Relaxed surfaces of SnCu3Pd12S7 (R3m)

Miller indices refer to the conventional cell with roughly a = 12.7 Å, c = 7.8 Å. A slab's termination, or an adsorbate's site, needn't be the most stable one. Unless it was free, the lattice is the bulk crystal's, which may come from another functional.

A (10-11) slab (6 Cu, 24 Pd, 14 S and 2 Sn atoms), relaxed in RPBE with the first 20 atoms held:
46
Lattice="8.0346 0 0 -2.7367 7.5542 0 0 0 25.789" pbc="T T F"
S 4.607 6.569 10.309
Cu 0.644 0.918 10.433
Pd 4.096 1.009 10.381
Pd -0.446 4.195 10.381
S 7.036 2.558 11.935
S 0.008 7.487 11.935
Cu 5.942 5.691 12.003
Cu 3.327 7.525 12.003
Pd 4.802 3.186 12.054
Pd 1.359 5.6 12.054
S 2.555 3.643 12.181
Sn 0.624 0.89 13.631
Pd 4.14 0.877 13.608
Pd -0.585 4.191 13.608
S 4.299 6.13 14.183
Pd 2.156 3.074 14.407
Pd 4.852 3.955 14.782
Pd 2.066 5.909 14.782
S 5.497 1.798 15.239
S -0.182 5.781 15.239
Sn 3.593 5.123 7.115
Pd 5.049 0.145 7.432
Pd -1.584 4.796 7.432
S 1.806 2.575 7.727
Pd 5.04 7.187 8.076
Pd 2.351 0.368 8.291
Pd -0.455 2.336 8.291
S 5.324 2.095 8.649
S 0.156 5.719 8.649
Pd 4.79 4.203 9.488
Pd 2.321 5.935 9.488
Pd 2.137 3.047 9.988
Pd 2.202 0.416 15.866
Pd -0.359 2.212 15.866
Pd 4.827 6.882 16.399
S 1.851 2.639 16.705
Pd 4.905 0.364 16.919
Pd -1.328 4.735 16.919
Cu 3.981 3.025 17.296
Cu 1.488 4.773 17.296
Pd 6.674 1.759 18.438
Pd -0.619 6.874 18.438
Cu 3.805 5.425 18.499
S 5.49 3.815 18.706
S 1.717 6.461 18.706
S 5.167 7.367 18.666

A (10-11) slab with H added as an adsorbate (6 Cu, 1 H, 24 Pd, 14 S and 2 Sn atoms), relaxed in RPBE with the first 30 atoms held:
47
Lattice="8.0346 0 0 -2.7367 7.5542 0 0 0 25.789" pbc="T T F"
S 5.49 3.815 5.833
S 1.717 6.461 5.833
S 5.167 7.367 5.873
Cu 3.805 5.425 6.04
Pd 6.674 1.759 6.101
Pd -0.619 6.874 6.101
Cu 3.981 3.025 7.243
Cu 1.488 4.773 7.243
Pd 4.905 0.364 7.62
Pd -1.328 4.735 7.62
S 1.851 2.639 7.834
Pd 4.827 6.882 8.14
Pd 2.202 0.416 8.673
Pd -0.359 2.212 8.673
S 5.497 1.798 9.3
S -0.182 5.781 9.3
Pd 4.852 3.955 9.757
Pd 2.066 5.909 9.757
Pd 2.156 3.074 10.132
S 4.299 6.13 10.356
Sn 0.624 0.89 10.908
Pd 4.14 0.877 10.931
Pd -0.585 4.191 10.931
S 2.555 3.643 12.358
Pd 4.802 3.186 12.485
Pd 1.359 5.6 12.485
Cu 5.942 5.691 12.536
Cu 3.327 7.525 12.536
S 7.036 2.558 12.604
S 0.008 7.487 12.604
Cu 0.597 0.851 14.107
Pd 4.11 0.997 14.241
Pd -0.463 4.203 14.241
S 4.519 6.443 14.186
Pd 2.113 3.013 14.537
Pd 4.759 4.131 15.061
Pd 2.263 5.882 15.061
S 5.3 2.057 15.981
S 0.128 5.684 15.981
Pd 2.316 0.333 16.285
Pd -0.476 2.291 16.285
Pd 5.01 7.144 16.53
S 1.798 2.563 16.799
Pd 5.052 0.057 17.141
Pd -1.667 4.769 17.141
Sn 3.503 4.994 17.41
H 5.277 7.525 18.018

A (10-11) slab (6 Cu, 24 Pd, 14 S and 2 Sn atoms), relaxed in RPBE with the first 30 atoms held:
46
Lattice="8.0346 0 0 -2.7367 7.5542 0 0 0 25.789" pbc="T T F"
S 5.49 3.815 5.833
S 1.717 6.461 5.833
S 5.167 7.367 5.873
Cu 3.805 5.425 6.04
Pd 6.674 1.759 6.101
Pd -0.619 6.874 6.101
Cu 3.981 3.025 7.243
Cu 1.488 4.773 7.243
Pd 4.905 0.364 7.62
Pd -1.328 4.735 7.62
S 1.851 2.639 7.834
Pd 4.827 6.882 8.14
Pd 2.202 0.416 8.673
Pd -0.359 2.212 8.673
S 5.497 1.798 9.3
S -0.182 5.781 9.3
Pd 4.852 3.955 9.757
Pd 2.066 5.909 9.757
Pd 2.156 3.074 10.132
S 4.299 6.13 10.356
Sn 0.624 0.89 10.908
Pd 4.14 0.877 10.931
Pd -0.585 4.191 10.931
S 2.555 3.643 12.358
Pd 4.802 3.186 12.485
Pd 1.359 5.6 12.485
Cu 5.942 5.691 12.536
Cu 3.327 7.525 12.536
S 7.036 2.558 12.604
S 0.008 7.487 12.604
Cu 0.099 1.123 14.117
Pd -0.516 4.263 14.246
S 4.454 6.367 14.166
Pd 4.049 1.014 14.266
Pd 2.016 3.04 14.532
Pd 2.197 5.887 15.025
Pd 4.65 4.082 15.118
S 0.031 5.855 15.936
S 5.155 2.022 16.091
Pd 2.057 0.474 16.176
Pd 4.729 7.243 16.349
Pd -0.653 2.43 16.392
S 1.619 2.679 16.801
Pd -1.748 4.947 17.095
Pd 1.963 7.537 17.151
Sn 3.445 5.117 17.438

A (10-11) slab (6 Cu, 24 Pd, 14 S and 2 Sn atoms), relaxed in RPBE with the first 30 atoms held:
46
Lattice="8.0346 0 0 -2.7367 7.5542 0 0 0 25.789" pbc="T T F"
S 5.49 3.815 5.833
S 1.717 6.461 5.833
S 5.167 7.367 5.873
Cu 3.805 5.425 6.04
Pd 6.674 1.759 6.101
Pd -0.619 6.874 6.101
Cu 3.981 3.025 7.243
Cu 1.488 4.773 7.243
Pd 4.905 0.364 7.62
Pd -1.328 4.735 7.62
S 1.851 2.639 7.834
Pd 4.827 6.882 8.14
Pd 2.202 0.416 8.673
Pd -0.359 2.212 8.673
S 5.497 1.798 9.3
S -0.182 5.781 9.3
Pd 4.852 3.955 9.757
Pd 2.066 5.909 9.757
Pd 2.156 3.074 10.132
S 4.299 6.13 10.356
Sn 0.624 0.89 10.908
Pd 4.14 0.877 10.931
Pd -0.585 4.191 10.931
S 2.555 3.643 12.358
Pd 4.802 3.186 12.485
Pd 1.359 5.6 12.485
Cu 5.942 5.691 12.536
Cu 3.327 7.525 12.536
S 7.036 2.558 12.604
S 0.008 7.487 12.604
Cu 0.561 0.8 14.026
Pd 4.122 0.987 14.235
Pd -0.476 4.211 14.235
S 4.454 6.352 14.157
Pd 2.088 2.977 14.527
Pd 4.716 4.071 15.074
Pd 2.221 5.821 15.074
S 5.334 2.011 15.979
S 0.074 5.7 15.979
Pd 2.277 0.353 16.249
Pd -0.444 2.261 16.249
Pd 4.967 7.083 16.341
S 1.8 2.566 16.804
Pd 4.978 0.032 17.122
Pd -1.665 4.692 17.122
Sn 3.546 5.056 17.446
